Relaxed surfaces of Co21B6Sb2 (Fm-3m)

Miller indices refer to the conventional cell with roughly a = 10.6 Å. A slab's termination, or an adsorbate's site, needn't be the most stable one. Unless it was free, the lattice is the bulk crystal's, which may come from another functional.

A (111) slab (12 B, 42 Co and 4 Sb atoms, net moment 58.8 μB), relaxed in r2SCAN with the first 23 atoms held:
58
Lattice="7.4253 0 0 -3.7126 6.4305 0 0 0 25.4891" pbc="T T F"
Co 1.986 1.146 10.876
Co 5.44 1.146 10.876
Co 3.713 4.138 10.876
Co 0 2.833 11.147
Co -1.259 5.014 11.147
Co 1.259 5.014 11.147
B 3.713 0.232 11.523
B 2.057 3.099 11.523
B 5.368 3.099 11.523
Sb 0 0 11.687
Co 3.713 2.143 12.286
Co 2.454 0.037 13.203
Co 4.971 0.037 13.203
Co 1.259 2.107 13.203
Co 6.166 2.107 13.203
Co 0 4.287 13.203
Co 2.518 4.287 13.203
Co 4.908 4.287 13.203
Co 0 0 14.119
Sb 3.713 2.143 14.718
B 0 1.911 14.882
B -2.057 5.475 14.882
B 2.057 5.475 14.882
Sb 0 4.287 6.278
Co 0 0 7.345
Co -1.237 2.149 7.252
Co 1.237 2.149 7.252
Co -2.47 4.285 7.252
Co 2.47 4.285 7.252
Co -1.234 6.427 7.252
Co 1.234 6.427 7.252
Co 3.713 2.143 8.007
B 2.03 1.172 8.834
B 5.395 1.172 8.834
B 3.713 4.086 8.834
Co 0 1.465 9.251
Co -2.444 5.698 9.251
Co 2.444 5.698 9.251
Co -1.848 3.22 9.423
Co 1.848 3.22 9.423
Co 0 6.421 9.423
Co -1.25 3.565 15.303
Co 1.25 3.565 15.303
Co 0 5.731 15.303
Co 1.727 0.997 15.519
Co 5.698 0.997 15.519
Co 3.713 4.436 15.519
Co 0 1.942 16.975
Co -2.031 5.459 16.975
Co 2.031 5.459 16.975
Co 3.713 0.682 17.231
Co 2.447 2.874 17.231
Co 4.978 2.874 17.231
B 1.708 0.986 17.511
B 5.717 0.986 17.511
B 3.713 4.458 17.511
Sb 0 4.287 17.753
Co 0 0 18.261

A (111) slab (12 B, 42 Co and 4 Sb atoms, net moment 56.6 μB), relaxed in r2SCAN:
58
Lattice="7.4253 0 0 -3.7126 6.4305 0 0 0 24.9954" pbc="T T F"
Co 2.202 1.271 7.183
Co 5.223 1.271 7.183
Co 3.713 3.888 7.183
Co 0 2.788 7.465
Co -1.298 5.036 7.465
Co 1.298 5.036 7.465
Sb 0 0 7.583
B 3.713 0.104 7.847
B 1.946 3.163 7.847
B 5.479 3.163 7.847
Co 3.713 2.143 8.694
Co 0 4.287 9.357
Co 2.438 0.025 9.478
Co 4.987 0.025 9.478
Co 1.241 2.099 9.478
Co 6.185 2.099 9.478
Co 2.515 4.307 9.478
Co 4.91 4.307 9.478
Co 0 0 10.189
Sb 3.713 2.143 11.107
B 0 1.903 11.15
B -2.065 5.479 11.15
B 2.065 5.479 11.15
Co -1.264 3.557 11.506
Co 1.264 3.557 11.506
Co 0 5.747 11.506
Co 1.685 0.973 11.781
Co 5.741 0.973 11.781
Co 3.713 4.485 11.781
Co 0 1.945 13.214
Co -2.028 5.458 13.214
Co 2.028 5.458 13.214
Co 3.713 0.683 13.489
Co 2.448 2.874 13.489
Co 4.977 2.874 13.489
B 1.648 0.951 13.845
B 5.777 0.951 13.845
B 3.713 4.528 13.845
Sb 0 4.287 13.889
Co 0 0 14.806
Co -1.198 2.124 15.517
Co 1.198 2.124 15.517
Co -2.472 4.331 15.517
Co 2.472 4.331 15.517
Co -1.274 6.406 15.517
Co 1.274 6.406 15.517
Co 3.713 2.143 15.638
Co 0 4.287 16.302
B -1.767 3.267 17.149
B 1.767 3.267 17.149
B 0 6.327 17.149
Sb 0 0 17.412
Co 2.415 1.394 17.531
Co 5.011 1.394 17.531
Co 3.713 3.642 17.531
Co 0 2.543 17.813
Co -1.51 5.159 17.813
Co 1.51 5.159 17.813

A (100) slab (12 B, 42 Co and 4 Sb atoms, net moment 58.4 μB), relaxed in r2SCAN with the first 20 atoms held:
58
Lattice="7.4253 0 0 0 7.4253 0 0 0 24.4968" pbc="T T F"
Co 1.727 0 10.986
Co 5.698 0 10.986
Co 0 1.727 10.986
Co 0 5.698 10.986
Co 2.454 2.454 11.546
Co 4.971 2.454 11.546
Co 2.454 4.971 11.546
Co 4.971 4.971 11.546
B 0 0 12.106
Sb 3.713 0 12.39
Sb 0 3.713 12.39
B 3.713 3.713 12.675
Co 1.259 1.259 13.235
Co 6.166 1.259 13.235
Co 1.259 6.166 13.235
Co 6.166 6.166 13.235
Co 3.713 1.986 13.795
Co 1.986 3.713 13.795
Co 5.44 3.713 13.795
Co 3.713 5.44 13.795
Sb 3.713 0 7.08
Sb 0 3.713 7.08
B 0 0 7.754
Co 2.459 2.459 8.016
Co 4.966 2.459 8.016
Co 2.459 4.966 8.016
Co 4.966 4.966 8.016
Co 1.74 0 8.56
Co 5.686 0 8.56
Co 0 1.74 8.56
Co 0 5.686 8.56
Co 3.713 1.208 9.729
Co 1.208 3.713 9.729
Co 3.713 3.713 9.702
Co 6.217 3.713 9.729
Co 3.713 6.217 9.729
B 1.634 1.634 9.766
B 5.792 1.634 9.766
B 1.634 5.792 9.766
B 5.792 5.792 9.766
Co 0 0 15.041
B 2.073 2.073 14.984
B 5.352 2.073 14.984
B 2.073 5.352 14.984
B 5.352 5.352 14.984
Co 2.514 0 15.062
Co 4.911 0 15.062
Co 0 2.514 15.062
Co 0 4.911 15.062
Co 3.713 1.926 16.263
Co 1.926 3.713 16.263
Co 5.499 3.713 16.263
Co 3.713 5.499 16.263
Co 1.234 1.234 16.688
Co 6.191 1.234 16.688
Co 1.234 6.191 16.688
Co 6.191 6.191 16.688
B 3.713 3.713 17.098

A (110) slab (18 B, 63 Co and 6 Sb atoms, net moment 84.8 μB), relaxed in r2SCAN:
87
Lattice="7.4253 0 0 0 10.5009 0 0 0 25.159" pbc="T T F"
Co 0 3.976 7.158
Co 0 6.525 7.158
B 1.473 5.25 7.445
B 5.952 5.25 7.445
Co 1.159 1.77 7.777
Co 6.266 1.77 7.777
Co 3.713 5.25 7.774
Co 1.159 8.731 7.777
Co 6.266 8.731 7.777
Sb 3.713 2.316 8.392
Sb 3.713 8.184 8.392
Co 0 0 8.9
Co 2.479 0 8.887
Co 4.947 0 8.887
B 0 3.007 8.908
Co 1.851 3.973 8.878
Co 5.574 3.973 8.878
Co 1.851 6.528 8.878
Co 5.574 6.528 8.878
B 0 7.494 8.908
Co 1.265 1.797 10.152
Co 6.16 1.797 10.152
Co 3.713 5.25 10.161
Co 1.265 8.704 10.152
Co 6.16 8.704 10.152
B 1.633 5.25 10.5
B 5.792 5.25 10.5
Co 0 4.041 10.589
Co 0 6.459 10.589
Co 3.713 1.272 10.75
Co 3.713 9.229 10.75
B 2.065 0 10.919
B 5.36 0 10.919
Co 2.472 3.477 11.322
Co 4.953 3.477 11.322
Co 2.472 7.024 11.322
Co 4.953 7.024 11.322
Co 0 0 11.397
Co 2.031 1.216 12.58
Co 5.394 1.216 12.58
B 3.713 2.325 12.58
Sb 0 2.605 12.58
Co 1.209 5.25 12.58
Co 3.713 5.25 12.58
Co 6.216 5.25 12.58
Sb 0 7.896 12.58
B 3.713 8.176 12.58
Co 2.031 9.285 12.58
Co 5.394 9.285 12.58
Co 0 0 13.762
Co 2.472 3.477 13.837
Co 4.953 3.477 13.837
Co 2.472 7.024 13.837
Co 4.953 7.024 13.837
B 2.065 0 14.24
B 5.36 0 14.24
Co 3.713 1.272 14.409
Co 3.713 9.229 14.409
Co 0 4.041 14.57
Co 0 6.459 14.57
B 1.633 5.25 14.659
B 5.792 5.25 14.659
Co 1.265 1.797 15.007
Co 6.16 1.797 15.007
Co 3.713 5.25 14.998
Co 1.265 8.704 15.007
Co 6.16 8.704 15.007
Co 0 0 16.259
Co 2.479 0 16.272
Co 4.947 0 16.272
B 0 3.007 16.251
Co 1.851 3.973 16.281
Co 5.574 3.973 16.281
Co 1.851 6.528 16.281
Co 5.574 6.528 16.281
B 0 7.494 16.251
Sb 3.713 2.316 16.767
Sb 3.713 8.184 16.767
Co 1.159 1.77 17.382
Co 6.266 1.77 17.382
Co 3.713 5.25 17.385
Co 1.159 8.731 17.382
Co 6.266 8.731 17.382
B 1.473 5.25 17.714
B 5.952 5.25 17.714
Co 0 3.976 18.001
Co 0 6.525 18.001
